Relaxed structures from a DFT study of these cases:
- a Si dangling bond (backed by three Si) with added F near the interface of HfO2 on Si(001)
- a Si dangling bond (backed by three Si) near the interface of HfO2 on Si(001)

They can include metastable forms and reference structures, such as a clean host or a free molecule. Learned potentials proposed many of the starting structures, and made any amorphous part.

A periodic cell (FH4Hf39O90Si104, net moment 1 μB), relaxed in r2SCAN:
238
Lattice="10.8885 0 0 0 10.8885 0 -0.3885 -0.5417 31.6355" pbc="T T T"
O 1.335 9.351 0.143
O 1.211 4.156 0.246
Si 7.65 8.374 0.359
Si 0.166 10.481 0.39
Si 5.365 10.7 0.412
Si 2.416 3.07 0.516
Si -0.008 5.184 0.639
Si 7.46 3.173 0.718
Si 5.843 4.967 0.711
Si 2.395 8.214 0.663
Si 1.243 1.321 1.654
Si 9.33 9.473 1.671
Si 6.546 1.33 1.822
Si 9.318 4.018 1.914
Si 3.985 4.095 1.904
Si 6.724 6.786 1.875
Si 3.935 9.489 1.854
Si 1.149 6.743 1.951
Si 2.562 0.022 3.139
Si 8.025 -0.024 3.094
Si 10.744 2.604 3.14
Si 2.592 5.425 3.249
Si 5.304 8.117 3.195
Si 10.624 8.143 3.178
Si 5.231 2.656 3.265
Si 8.075 5.469 3.291
Si 9.367 1.3 4.527
Si 1.185 4.033 4.534
Si 1.157 9.531 4.46
Si 6.672 9.514 4.503
Si 3.887 1.308 4.599
Si 6.641 4.061 4.561
Si 3.93 6.794 4.571
Si 9.417 6.787 4.658
Si 2.534 8.181 5.818
Si 10.706 -0.053 5.914
Si 5.31 -0.036 5.907
Si 2.527 2.68 5.926
Si 8.029 2.696 5.904
Si 5.268 5.41 5.943
Si 7.988 8.155 5.92
Si -0.05 5.459 5.988
Si 9.403 4.071 7.239
Si 3.919 9.498 7.225
Si 1.167 1.326 7.273
Si 6.657 1.334 7.268
Si 3.913 4.012 7.289
Si 6.643 6.786 7.275
Si 9.322 9.505 7.294
Si 1.323 6.882 7.405
F 2.413 7.971 8.502
Si 2.545 -0.032 8.614
Si 10.702 2.687 8.641
Si 8.013 5.405 8.606
Si 5.261 8.121 8.634
Si 7.98 -0.026 8.677
Si 5.287 2.667 8.658
Si 2.573 5.317 8.703
Si 10.63 8.136 8.678
Si 3.878 1.314 9.995
Si 9.359 1.343 10.011
Si 1.175 3.997 10.042
Si 6.656 4.071 9.971
Si 3.943 6.734 10.036
Si 9.32 6.741 10.026
Si 1.18 9.504 9.991
Si 6.599 9.474 10.009
Si 8.015 2.743 11.349
Si 5.218 -0.052 11.38
Si -0.131 0.003 11.359
Si 2.545 2.654 11.421
Si 5.32 5.388 11.398
Si 10.723 5.402 11.403
Si 2.559 8.139 11.371
Si 7.933 8.081 11.383
Si 6.573 1.416 12.62
Si 9.354 9.49 12.59
Si 3.943 4.023 12.73
Si 1.244 6.761 12.727
Si 1.19 1.318 12.818
Si 9.366 4.055 12.794
Si 6.627 6.718 12.828
Si 3.872 9.471 12.793
Si 7.982 0.036 13.823
Si 10.688 8.14 13.969
Si 5.273 2.683 14.148
Si 2.646 5.403 14.11
Si 2.542 -0.042 14.21
Si -0.128 2.728 14.187
Si 8.002 5.363 14.225
Si 5.214 8.077 14.157
Si 6.671 9.59 15.159
Si 9.234 1.319 15.31
Si 9.471 6.761 15.422
Si 1.118 9.411 15.441
Si 1.306 4.091 15.53
Si 3.96 1.297 15.572
Si 6.596 4.015 15.617
Si 3.918 6.72 15.651
Si 8.108 8.341 16.447
Si 10.323 10.599 16.567
Si 0.34 5.869 16.739
Si 1.985 7.62 16.68
Si 5.551 -0.02 16.766
Si 7.681 2.288 16.807
Si 2.909 2.959 16.905
Si 5.143 5.2 17.117
O 9.173 9.484 17.204
O 6.635 1.1 17.341
O 6.972 7.643 17.333
O 4.03 4.014 17.577
O 10.583 0.425 18.027
H 8.38 2.832 17.996
O 4.999 9.883 17.97
H 2.167 8.054 18.082
O -0.012 5.416 18.247
O 2.349 2.317 18.297
O 5.731 5.753 18.542
Hf 5.968 7.997 19.045
Hf 9.222 10.232 19.316
O 7.712 8.981 19.405
Hf 0.988 1.398 19.472
O 1.666 10.294 19.545
O 3.904 7.886 19.581
Hf 3.67 9.998 19.712
O 10.567 2.84 19.788
O 8.571 6.148 19.846
O 8.08 0.902 19.884
O 4.327 1.059 19.932
O 5.971 3.013 20.031
Hf 10.108 4.859 19.986
Hf 3.938 3.167 20.213
O 10.111 8.743 20.305
Hf 6.826 4.954 20.45
O 2.478 4.556 20.487
O 5.486 9.722 20.623
O 8.5 3.776 20.669
O 10.48 0.377 20.788
Hf 6.243 0.892 20.777
O 6.514 7.127 20.753
O 2.083 1.967 21.075
O 4.812 5.059 21.057
Hf 3.333 6.616 21.142
Hf 8.381 7.851 21.175
Hf 9.205 2.008 21.391
Hf 0.855 9.581 21.482
O 0.35 5.283 21.551
O 1.52 7.649 21.579
O 2.949 10.069 21.639
O 7.627 9.903 21.881
O 7.303 1.942 22.186
O 4.046 2.881 22.245
Hf 1.663 3.814 22.292
O 4.418 7.67 22.331
O 9.141 6.353 22.414
O 6.901 4.946 22.498
O 5.24 0.468 22.645
O -0.225 2.832 22.56
Hf 3.195 0.869 22.75
Hf 5.698 9.115 22.756
O 3.035 5.439 22.936
O 10.186 8.743 22.852
Hf 0.164 6.772 23.005
Hf 5.017 4.535 23.228
O 7.42 7.97 23.243
O 1.074 -0.236 23.262
O 9.223 0.778 23.395
O 2.04 2.265 23.688
Hf 8.622 9.765 23.717
Hf 7.841 6.015 24.019
Hf 0.209 1.488 24.094
Hf 6.785 1.494 24.1
O 0.867 5.049 24.064
O 1.641 7.739 24.344
O 5.987 3.254 24.406
O 6.68 10.361 24.428
O 3.303 -0.243 24.496
O 5.732 6.003 24.513
O 9.938 6.666 24.839
O 4.97 8.6 24.753
Hf 2.622 6.003 24.955
O 3.67 4.251 25.093
O 8.553 4.428 25.212
Hf 1.66 9.585 25.272
O 0.255 2.871 25.542
O 5.134 1.341 25.594
O 8.87 9.628 25.704
O 0.728 0.409 25.797
O 8.002 1.523 25.762
Hf 10.523 4.815 25.772
O 7.657 7.056 25.838
Hf 4.784 10.282 25.9
Hf 5.681 7.266 26.097
Hf 4.393 3.003 26.409
O 3.668 6.845 26.489
O 1.418 5.675 26.552
Hf 9.414 7.782 26.573
O 0.354 8.716 26.73
Hf 7.807 3.298 26.849
O 3.056 9.499 26.789
O 5.95 4.2 26.891
O 6.234 9.208 27.048
Hf 8.017 -0.125 27.312
O 2.517 2.706 27.34
Hf 0.487 1.837 27.363
O 9.783 3.394 27.358
O 9.897 6.004 27.51
O 4.5 0.333 27.941
O 9.825 0.51 27.864
O 7.101 1.709 28.015
Hf 2.35 6.687 28.127
O 6.127 6.742 28.107
O 8.904 8.912 28.214
O 1.441 0.234 28.549
O 7.835 4.332 28.74
O 3.687 5.3 28.679
Hf -0.063 9.734 28.69
O 4.744 2.961 28.756
Hf 3.129 9.945 28.817
Hf 5.868 4.9 28.878
Hf 10.1 4.639 29.021
O 1.644 8.479 29.002
O 0.54 2.989 29.09
O 6.94 -0.435 29.188
Hf 2.515 3.634 29.152
O 1.21 5.384 29.181
O 4.373 8.436 29.226
Hf 6.362 8.487 29.176
Hf 5.643 1.176 29.279
O 7.5 7.355 30.466
O 10.212 10.252 30.512
O 4.427 -0.041 30.633
O 2.792 2.422 30.719
O 5.373 4.868 30.792
H 7.279 2.296 30.872
O 9.773 5.123 30.913
H 2.654 6.995 31.14
O 6.09 9.007 31.553

A periodic cell (FH4Hf39O90Si104, charge +1), relaxed in r2SCAN:
238
Lattice="10.8885 0 0 0 10.8885 0 -0.3885 -0.5417 31.6355" pbc="T T T"
O 1.412 9.398 0.157
O 1.25 4.218 0.256
Si 7.721 8.416 0.363
Si 0.21 10.494 0.382
Si 2.439 3.117 0.514
Si 5.477 10.772 0.452
Si 0.009 5.221 0.633
Si 7.514 3.199 0.741
Si 5.885 4.985 0.712
Si 2.465 8.253 0.665
Si 1.268 1.372 1.624
Si 9.4 9.489 1.703
Si 4.01 9.54 1.843
Si 6.625 1.372 1.887
Si 9.36 4.047 1.938
Si 4.025 4.12 1.916
Si 1.193 6.779 1.936
Si 6.784 6.812 1.859
Si 8.097 -0.004 3.122
Si 2.638 0.116 3.079
Si 10.775 2.614 3.149
Si 2.616 5.46 3.249
Si 5.38 8.159 3.173
Si 10.707 8.166 3.204
Si 5.28 2.699 3.286
Si 8.112 5.499 3.299
Si 1.229 9.659 4.397
Si 1.241 4.02 4.537
Si 4.027 6.8 4.54
Si 6.736 9.53 4.522
Si 9.418 1.305 4.565
Si 3.933 1.352 4.614
Si 6.68 4.092 4.585
Si 9.441 6.828 4.671
Si 2.863 8.495 5.6
Si 5.382 0.013 5.894
Si 10.764 -0.047 5.94
Si 8.026 2.674 5.909
Si 10.708 5.305 5.935
Si 2.561 2.691 5.956
Si 5.306 5.428 5.97
Si 8.022 8.167 5.954
F 1.721 7.655 6.635
Si 1.197 1.334 7.301
Si 6.686 1.342 7.303
Si 3.925 4.048 7.314
Si 9.342 3.997 7.305
Si 6.668 6.796 7.304
Si 9.392 9.479 7.325
Si 4.035 9.589 7.277
Si 0.911 6.457 7.632
Si 2.559 -0.044 8.62
Si 8.003 5.401 8.641
Si 5.274 8.123 8.645
Si 8.014 -0.047 8.682
Si 5.283 2.667 8.669
Si 10.718 2.669 8.67
Si 2.588 5.332 8.778
Si 10.608 8.089 8.805
Si 3.885 1.299 10.022
Si 9.368 1.325 10.037
Si 6.649 4.059 10.001
Si 1.225 9.467 10.003
Si 6.605 9.479 10.036
Si 1.162 3.986 10.101
Si 9.274 6.705 10.13
Si 3.94 6.779 10.059
Si 5.226 -0.052 11.394
Si -0.127 -0.038 11.353
Si 2.542 2.629 11.438
Si 8.017 2.728 11.363
Si 5.299 5.382 11.398
Si 2.562 8.132 11.397
Si 7.894 8.073 11.427
Si 10.71 5.379 11.455
Si 6.577 1.41 12.642
Si 9.35 9.472 12.606
Si 3.929 4.015 12.745
Si 1.185 1.284 12.827
Si 9.352 4.027 12.829
Si 1.236 6.75 12.752
Si 3.882 9.469 12.812
Si 6.59 6.704 12.857
Si 7.982 0.027 13.823
Si 10.681 8.127 13.981
Si 5.268 2.678 14.149
Si 2.639 5.394 14.117
Si 2.539 -0.059 14.221
Si -0.136 2.695 14.193
Si 7.982 5.345 14.233
Si 5.197 8.066 14.181
Si 6.675 9.577 15.166
Si 9.225 1.299 15.322
Si 9.455 6.745 15.428
Si 1.3 4.07 15.529
Si 1.113 9.394 15.454
Si 3.957 1.289 15.578
Si 6.583 4.001 15.633
Si 3.902 6.707 15.669
Si 8.099 8.322 16.45
Si 10.315 10.58 16.57
Si 0.321 5.84 16.728
Si 1.962 7.593 16.688
Si 5.543 -0.031 16.762
Si 7.673 2.273 16.814
Si 2.898 2.943 16.902
Si 5.127 5.186 17.122
O 9.17 9.463 17.205
O 6.627 1.087 17.346
O 6.954 7.63 17.329
O 4.014 4 17.581
O 10.568 0.416 18.024
H 8.38 2.818 17.997
O 4.98 9.873 17.96
H 2.133 8.018 18.094
O -0.036 5.387 18.233
O 2.33 2.3 18.289
O 5.715 5.744 18.543
Hf 5.951 7.989 19.042
Hf 9.206 10.221 19.31
O 7.694 8.974 19.399
Hf 0.972 1.386 19.469
O 1.646 10.279 19.535
O 3.884 7.875 19.57
Hf 3.649 9.987 19.703
O 10.551 2.827 19.787
O 8.551 6.142 19.835
O 8.066 0.892 19.877
O 4.309 1.046 19.927
O 5.954 3.004 20.017
Hf 10.085 4.847 19.976
Hf 3.924 3.155 20.205
O 10.095 8.729 20.292
Hf 6.806 4.945 20.442
O 2.461 4.542 20.478
O 5.465 9.708 20.613
O 8.479 3.766 20.658
O 10.464 0.364 20.786
Hf 6.227 0.878 20.765
O 6.496 7.123 20.752
O 4.793 5.047 21.05
O 2.069 1.956 21.07
Hf 3.311 6.601 21.128
Hf 8.368 7.84 21.165
Hf 9.186 1.999 21.382
O 0.33 5.27 21.538
Hf 0.835 9.566 21.472
O 1.498 7.635 21.57
O 2.925 10.063 21.632
O 7.6 9.898 21.874
O 7.28 1.938 22.171
O 4.039 2.864 22.239
Hf 1.64 3.8 22.279
O 4.391 7.659 22.32
O 9.116 6.337 22.403
O 6.879 4.937 22.489
O 5.226 0.453 22.637
O -0.244 2.819 22.556
Hf 3.186 0.863 22.736
Hf 5.677 9.097 22.738
O 10.153 8.726 22.832
O 3.016 5.423 22.924
Hf 0.138 6.758 22.99
Hf 5 4.52 23.219
O 7.4 7.964 23.24
O 1.043 -0.271 23.271
O 9.198 0.771 23.383
O 2.019 2.246 23.677
Hf 8.601 9.756 23.702
O 0.844 5.036 24.048
Hf 7.811 6.009 24.006
Hf 0.189 1.471 24.084
Hf 6.769 1.492 24.081
O 1.616 7.723 24.335
O 5.993 3.259 24.41
O 6.656 10.358 24.437
O 3.284 -0.257 24.485
O 5.7 5.997 24.501
O 4.951 8.585 24.74
O 9.913 6.658 24.827
Hf 2.602 5.985 24.932
O 3.647 4.231 25.078
O 8.53 4.422 25.188
Hf 1.64 9.577 25.239
O 0.227 2.855 25.532
O 5.11 1.344 25.566
O 7.991 1.524 25.745
O 8.862 9.619 25.689
O 0.716 0.397 25.796
Hf 10.493 4.799 25.751
O 7.627 7.035 25.843
Hf 4.791 10.278 25.866
Hf 5.65 7.254 26.091
Hf 4.367 2.994 26.401
O 1.388 5.638 26.524
O 3.635 6.82 26.484
Hf 9.388 7.771 26.555
O 0.34 8.698 26.73
Hf 7.77 3.309 26.82
O 3.057 9.463 26.762
O 5.912 4.219 26.878
O 6.222 9.209 27.034
Hf 8.001 -0.108 27.279
O 2.485 2.703 27.332
O 9.748 3.384 27.345
Hf 0.463 1.831 27.352
O 9.877 5.993 27.497
O 4.474 0.345 27.917
O 9.81 0.494 27.86
O 7.086 1.731 27.986
Hf 2.272 6.651 28.087
O 6.076 6.762 28.12
O 8.875 8.898 28.203
O 1.422 0.218 28.544
O 4.712 2.977 28.738
O 7.803 4.351 28.723
O 3.638 5.315 28.698
Hf -0.084 9.718 28.665
Hf 3.108 9.916 28.735
Hf 5.829 4.909 28.86
Hf 10.048 4.624 29.006
O 1.646 8.449 28.981
O 0.504 2.974 29.09
Hf 2.478 3.632 29.139
O 6.951 -0.403 29.154
Hf 5.62 1.187 29.247
O 1.157 5.367 29.171
Hf 6.415 8.516 29.157
O 4.449 8.577 29.336
O 7.55 7.396 30.474
O 10.215 10.213 30.512
O 4.565 0.11 30.733
O 2.797 2.449 30.719
O 5.389 4.865 30.795
H 7.357 2.307 30.91
O 9.757 5.119 30.918
H 2.716 7.02 31.149
O 6.201 9.082 31.616

A periodic cell (FH4Hf39O90Si104, charge -1), relaxed in r2SCAN:
238
Lattice="10.8885 0 0 0 10.8885 0 -0.3885 -0.5417 31.6355" pbc="T T T"
O 1.31 9.333 0.144
O 1.212 4.155 0.232
Si 7.627 8.357 0.363
Si 0.149 10.472 0.397
Si 5.343 10.682 0.41
Si 2.409 3.062 0.521
Si 10.879 5.177 0.638
Si 7.438 3.156 0.718
Si 5.82 4.953 0.714
Si 2.374 8.202 0.672
Si 1.233 1.309 1.659
Si 9.31 9.46 1.677
Si 6.527 1.308 1.819
Si 9.312 4.004 1.895
Si 3.969 4.083 1.918
Si 6.686 6.776 1.876
Si 3.917 9.476 1.86
Si 1.133 6.731 1.965
Si 2.545 0.003 3.146
Si 8.001 -0.042 3.104
Si 10.726 2.59 3.139
Si 5.27 8.101 3.214
Si 10.619 8.144 3.188
Si 5.221 2.636 3.267
Si 2.584 5.426 3.262
Si 8.054 5.45 3.259
Si 9.35 1.285 4.533
Si 1.19 4.002 4.532
Si 6.642 4.044 4.546
Si 1.152 9.523 4.497
Si 6.653 9.492 4.525
Si 3.873 1.287 4.603
Si 3.905 6.785 4.614
Si 9.367 6.788 4.629
Si 5.281 -0.058 5.918
Si 10.693 -0.052 5.916
Si 2.518 2.645 5.936
Si 8.002 2.67 5.896
Si 5.276 5.367 5.937
Si 10.721 5.379 5.912
Si 7.983 8.145 5.943
Si 2.484 8.162 5.906
Si 1.148 1.314 7.291
Si 6.647 1.307 7.283
Si 3.913 3.958 7.294
Si 9.363 4.024 7.269
Si 1.115 6.774 7.29
Si 6.636 6.775 7.291
Si 3.904 9.492 7.277
Si 9.338 9.499 7.31
F 3.77 6.633 7.441
Si 2.55 -0.029 8.618
Si 8.019 5.415 8.612
Si 2.674 5.527 8.567
Si 8.003 -0.023 8.679
Si 5.283 2.642 8.664
Si 10.741 2.72 8.661
Si 5.26 8.129 8.672
Si 10.675 8.126 8.669
Si 3.882 1.306 10.024
Si 9.381 1.359 10.006
Si 1.253 4.106 9.974
Si 6.652 4.074 9.975
Si 9.348 6.74 10.039
Si 1.215 9.485 9.987
Si 6.615 9.495 10.022
Si 3.955 6.786 10.126
Si -0.122 -0.011 11.336
Si 8.023 2.748 11.344
Si 5.234 -0.044 11.39
Si 2.535 2.693 11.378
Si 5.32 5.384 11.417
Si 10.747 5.391 11.388
Si 7.947 8.086 11.37
Si 2.56 8.157 11.405
Si 6.585 1.427 12.631
Si 9.363 9.49 12.589
Si 3.937 4.017 12.739
Si 1.234 6.763 12.738
Si 1.206 1.329 12.789
Si 9.378 4.062 12.79
Si 6.638 6.724 12.829
Si 3.886 9.492 12.812
Si 7.993 0.042 13.809
Si 10.691 8.147 13.97
Si 5.276 2.69 14.147
Si 2.651 5.41 14.105
Si 2.547 -0.02 14.206
Si -0.119 2.724 14.17
Si 8.014 5.366 14.218
Si 5.223 8.079 14.155
Si 6.69 9.592 15.158
Si 9.245 1.319 15.304
Si 9.479 6.764 15.428
Si 1.127 9.42 15.439
Si 1.318 4.089 15.53
Si 3.969 1.303 15.585
Si 6.603 4.02 15.618
Si 3.928 6.72 15.653
Si 8.122 8.342 16.439
Si 10.332 10.603 16.561
Si 0.35 5.867 16.73
Si 1.991 7.621 16.673
Si 5.563 -0.018 16.758
Si 7.689 2.288 16.795
Si 2.923 2.966 16.907
Si 5.153 5.203 17.116
O 9.184 9.489 17.213
O 6.646 1.101 17.347
O 6.99 7.65 17.341
O 4.042 4.018 17.604
O 10.589 0.433 18.028
H 8.39 2.829 17.987
O 5.016 9.886 17.977
H 2.163 8.055 18.078
O -0.006 5.424 18.246
O 2.364 2.335 18.314
O 5.745 5.76 18.546
Hf 5.976 8.005 19.032
Hf 9.225 10.237 19.308
O 7.714 8.991 19.413
Hf 0.99 1.403 19.462
O 1.674 10.302 19.546
O 3.91 7.894 19.584
Hf 3.679 10.004 19.705
O 10.572 2.846 19.79
O 8.084 0.906 19.888
O 4.326 1.068 19.933
O 8.577 6.159 19.851
O 5.969 3.019 20.036
Hf 10.114 4.867 19.977
Hf 3.931 3.176 20.185
O 10.113 8.752 20.308
Hf 6.826 4.966 20.441
O 2.477 4.567 20.485
O 5.487 9.738 20.632
O 8.5 3.783 20.658
O 10.485 0.385 20.788
Hf 6.243 0.911 20.774
O 6.516 7.138 20.752
O 4.812 5.07 21.05
O 2.08 1.974 21.073
Hf 3.338 6.626 21.138
Hf 8.381 7.858 21.174
Hf 9.209 2.018 21.383
Hf 0.86 9.591 21.479
O 0.35 5.288 21.551
O 1.521 7.656 21.578
O 2.953 10.077 21.638
O 7.628 9.907 21.889
O 7.311 1.951 22.187
O 4.037 2.896 22.232
Hf 1.67 3.819 22.286
O 4.42 7.677 22.333
O 9.143 6.361 22.42
O 6.9 4.953 22.494
O 5.244 0.488 22.646
O -0.223 2.838 22.561
Hf 3.2 0.881 22.741
Hf 5.701 9.125 22.754
O 3.036 5.447 22.935
O 10.191 8.75 22.859
Hf 0.167 6.777 23.004
Hf 5.016 4.54 23.218
O 7.419 7.973 23.247
O 1.077 -0.229 23.261
O 9.225 0.782 23.402
O 2.044 2.272 23.687
Hf 8.624 9.768 23.718
Hf 7.841 6.017 24.018
Hf 0.212 1.494 24.091
Hf 6.788 1.498 24.098
O 0.87 5.055 24.066
O 1.646 7.745 24.344
O 5.976 3.252 24.396
O 6.677 10.366 24.428
O 3.308 -0.234 24.492
O 5.734 6.003 24.513
O 9.943 6.669 24.842
O 4.971 8.603 24.755
Hf 2.624 6.008 24.956
O 3.67 4.257 25.095
O 8.554 4.43 25.217
Hf 1.662 9.592 25.268
O 0.258 2.877 25.542
O 5.141 1.344 25.605
O 8.861 9.629 25.708
O 0.73 0.416 25.795
O 8 1.525 25.768
Hf 10.527 4.821 25.774
O 7.661 7.057 25.84
Hf 4.782 10.284 25.902
Hf 5.685 7.269 26.097
Hf 4.395 3.008 26.409
O 3.673 6.85 26.489
O 1.423 5.685 26.555
Hf 9.419 7.786 26.574
O 0.351 8.728 26.721
O 3.052 9.506 26.786
Hf 7.815 3.294 26.857
O 5.958 4.194 26.893
O 6.23 9.204 27.052
Hf 8.016 -0.131 27.32
O 2.52 2.704 27.341
Hf 0.49 1.839 27.362
O 9.791 3.398 27.36
O 9.901 6.008 27.514
O 4.504 0.324 27.947
O 9.825 0.513 27.864
O 7.106 1.702 28.027
Hf 2.371 6.692 28.135
O 6.13 6.736 28.107
O 8.909 8.913 28.216
O 1.441 0.235 28.549
O 7.841 4.328 28.744
O 3.698 5.29 28.67
Hf -0.065 9.736 28.696
O 4.748 2.953 28.753
Hf 3.126 9.947 28.823
Hf 5.874 4.893 28.883
Hf 10.115 4.643 29.024
O 1.635 8.481 28.999
O 0.547 2.989 29.09
O 6.934 -0.448 29.193
Hf 2.522 3.629 29.158
O 1.223 5.384 29.18
O 4.343 8.402 29.198
Hf 6.338 8.477 29.186
Hf 5.646 1.17 29.288
O 7.478 7.338 30.466
O 10.208 10.252 30.513
O 4.407 -0.07 30.618
O 2.795 2.415 30.723
O 5.358 4.848 30.789
H 7.238 2.281 30.864
O 9.781 5.132 30.908
H 2.627 6.986 31.142
O 6.063 8.986 31.535

A periodic cell (FH4Hf39O90Si104, charge -1), relaxed in r2SCAN:
238
Lattice="10.8885 0 0 0 10.8885 0 -0.3885 -0.5417 31.6355" pbc="T T T"
O 1.329 9.353 0.145
O 1.21 4.152 0.237
Si 7.636 8.366 0.366
Si 0.161 10.484 0.4
Si 5.351 10.69 0.413
Si 2.415 3.07 0.528
Si -0.004 5.185 0.642
Si 7.451 3.171 0.721
Si 5.835 4.969 0.717
Si 2.393 8.221 0.674
Si 1.242 1.317 1.671
Si 9.318 9.472 1.674
Si 6.538 1.319 1.813
Si 9.319 4.017 1.908
Si 3.979 4.105 1.912
Si 6.706 6.787 1.888
Si 3.928 9.496 1.875
Si 1.151 6.744 1.955
Si 8.013 -0.028 3.103
Si 10.737 2.604 3.147
Si 2.55 0.015 3.168
Si 5.289 8.118 3.218
Si 10.63 8.15 3.174
Si 5.226 2.649 3.251
Si 2.6 5.446 3.263
Si 8.064 5.457 3.282
Si 9.36 1.297 4.536
Si 1.206 4.02 4.533
Si 1.147 9.519 4.501
Si 6.669 9.509 4.529
Si 3.881 1.324 4.606
Si 6.637 4.04 4.55
Si 3.924 6.805 4.616
Si 9.401 6.798 4.632
Si 5.303 -0.012 5.904
Si 10.704 -0.04 5.919
Si 8.014 2.682 5.9
Si 5.309 5.402 5.939
Si 10.765 5.402 5.931
Si 2.517 8.196 5.909
Si 8.027 8.168 5.93
Si 2.539 2.691 5.955
Si 1.159 1.336 7.286
Si 6.658 1.328 7.293
Si 3.913 4.045 7.318
Si 9.383 4.036 7.264
Si 1.202 6.774 7.313
Si 6.72 6.777 7.275
Si 9.359 9.51 7.32
Si 3.904 9.58 7.26
F 4.04 6.91 7.445
Si 5.138 8.008 8.529
Si 2.546 0.005 8.627
Si 8.051 5.413 8.621
Si 7.964 -0.061 8.691
Si 5.281 2.675 8.66
Si 10.703 2.683 8.654
Si 2.556 5.409 8.72
Si 10.709 8.124 8.665
Si 3.893 1.321 10.027
Si 9.349 1.327 10.009
Si 1.17 4.024 10.041
Si 6.661 4.083 9.977
Si 9.362 6.752 10.041
Si 6.53 9.412 9.956
Si 1.224 9.494 9.989
Si 3.926 6.754 10.133
Si -0.132 -0.021 11.338
Si 8.014 2.738 11.347
Si 7.922 8.09 11.344
Si 5.239 -0.068 11.364
Si 2.539 2.669 11.408
Si 5.314 5.376 11.421
Si 10.724 5.397 11.418
Si 2.554 8.151 11.408
Si 6.572 1.41 12.622
Si 9.344 9.478 12.58
Si 1.231 6.762 12.749
Si 1.193 1.311 12.802
Si 3.935 4.014 12.751
Si 9.361 4.05 12.802
Si 6.636 6.723 12.823
Si 3.887 9.489 12.806
Si 7.987 0.036 13.806
Si 10.674 8.14 13.97
Si 5.27 2.673 14.147
Si 2.649 5.408 14.113
Si 2.543 -0.035 14.21
Si -0.126 2.717 14.177
Si 7.999 5.36 14.222
Si 5.221 8.076 14.152
Si 6.686 9.587 15.159
Si 9.238 1.309 15.305
Si 9.469 6.754 15.431
Si 1.117 9.409 15.438
Si 1.313 4.083 15.533
Si 3.962 1.293 15.589
Si 6.593 4.009 15.619
Si 3.926 6.718 15.657
Si 8.116 8.335 16.441
Si 10.327 10.595 16.563
Si 0.343 5.861 16.732
Si 1.985 7.614 16.674
Si 5.559 -0.025 16.761
Si 7.684 2.281 16.796
Si 2.918 2.959 16.909
Si 5.147 5.196 17.118
O 9.179 9.481 17.216
O 6.981 7.646 17.343
O 6.642 1.095 17.351
O 4.035 4.013 17.608
O 10.585 0.427 18.029
H 8.387 2.826 17.985
O 5.011 9.879 17.98
H 2.156 8.05 18.079
O -0.01 5.418 18.249
O 2.357 2.329 18.315
O 5.741 5.753 18.548
Hf 5.972 8.001 19.035
Hf 9.221 10.232 19.311
O 7.71 8.986 19.416
Hf 0.986 1.398 19.465
O 1.67 10.297 19.549
O 3.905 7.89 19.586
Hf 3.675 10 19.708
O 10.568 2.841 19.793
O 8.081 0.902 19.891
O 4.322 1.064 19.936
O 8.574 6.154 19.854
O 5.965 3.014 20.038
Hf 10.111 4.863 19.981
Hf 3.928 3.173 20.188
O 10.109 8.748 20.311
Hf 6.823 4.962 20.443
O 2.474 4.564 20.487
O 5.483 9.734 20.634
O 8.496 3.779 20.66
O 10.481 0.38 20.791
Hf 6.24 0.908 20.776
O 6.513 7.133 20.754
O 2.077 1.971 21.075
O 4.809 5.066 21.052
Hf 3.335 6.622 21.141
Hf 8.377 7.854 21.177
Hf 9.206 2.014 21.386
Hf 0.856 9.587 21.482
O 0.347 5.284 21.554
O 1.518 7.653 21.581
O 2.949 10.074 21.641
O 7.625 9.903 21.891
O 7.307 1.948 22.189
O 4.035 2.893 22.234
Hf 1.667 3.815 22.289
O 4.418 7.674 22.336
O 9.141 6.357 22.423
O 6.898 4.951 22.496
O 5.242 0.484 22.648
O -0.226 2.835 22.564
Hf 3.197 0.878 22.743
Hf 5.698 9.122 22.756
O 3.034 5.443 22.938
O 10.188 8.746 22.861
Hf 0.164 6.774 23.006
Hf 5.014 4.537 23.22
O 7.416 7.97 23.249
O 1.073 -0.233 23.264
O 9.222 0.78 23.404
O 2.041 2.268 23.689
Hf 8.622 9.765 23.721
Hf 7.839 6.015 24.021
Hf 0.209 1.492 24.094
Hf 6.787 1.496 24.101
O 0.868 5.052 24.069
O 1.645 7.742 24.346
O 5.977 3.251 24.398
O 6.676 10.364 24.43
O 3.306 -0.237 24.495
O 5.732 6.001 24.516
O 9.942 6.667 24.845
O 4.969 8.602 24.757
Hf 2.623 6.006 24.959
O 3.669 4.254 25.097
O 8.553 4.428 25.22
Hf 1.661 9.59 25.27
O 0.257 2.875 25.544
O 5.139 1.343 25.606
O 8.86 9.627 25.71
O 0.731 0.414 25.798
O 7.999 1.523 25.77
Hf 10.526 4.82 25.777
O 7.66 7.055 25.842
Hf 4.782 10.283 25.904
Hf 5.684 7.268 26.099
Hf 4.395 3.006 26.411
O 3.673 6.847 26.492
O 1.422 5.682 26.558
Hf 9.418 7.785 26.577
O 0.351 8.726 26.723
O 3.053 9.505 26.789
Hf 7.814 3.293 26.859
O 5.957 4.192 26.895
O 6.231 9.205 27.054
Hf 8.016 -0.131 27.322
O 2.521 2.704 27.345
Hf 0.49 1.839 27.365
O 9.79 3.397 27.363
O 9.9 6.007 27.517
O 4.503 0.327 27.949
O 9.825 0.513 27.866
O 7.106 1.702 28.029
Hf 2.369 6.691 28.137
O 6.131 6.737 28.109
O 8.91 8.914 28.219
O 1.442 0.235 28.55
O 7.841 4.328 28.746
O 3.697 5.291 28.675
Hf -0.064 9.736 28.699
O 4.75 2.955 28.762
Hf 3.127 9.947 28.825
Hf 5.875 4.895 28.885
Hf 10.113 4.642 29.028
O 1.636 8.481 29
O 0.546 2.989 29.093
O 6.935 -0.447 29.196
Hf 2.521 3.629 29.161
O 1.222 5.385 29.185
O 4.346 8.405 29.202
Hf 6.341 8.478 29.188
Hf 5.646 1.171 29.291
O 7.486 7.346 30.469
O 10.215 10.26 30.516
O 4.409 -0.066 30.621
O 2.796 2.419 30.728
O 5.373 4.869 30.794
H 7.255 2.299 30.867
O 9.782 5.131 30.912
H 2.658 7.014 31.145
O 6.063 8.987 31.539
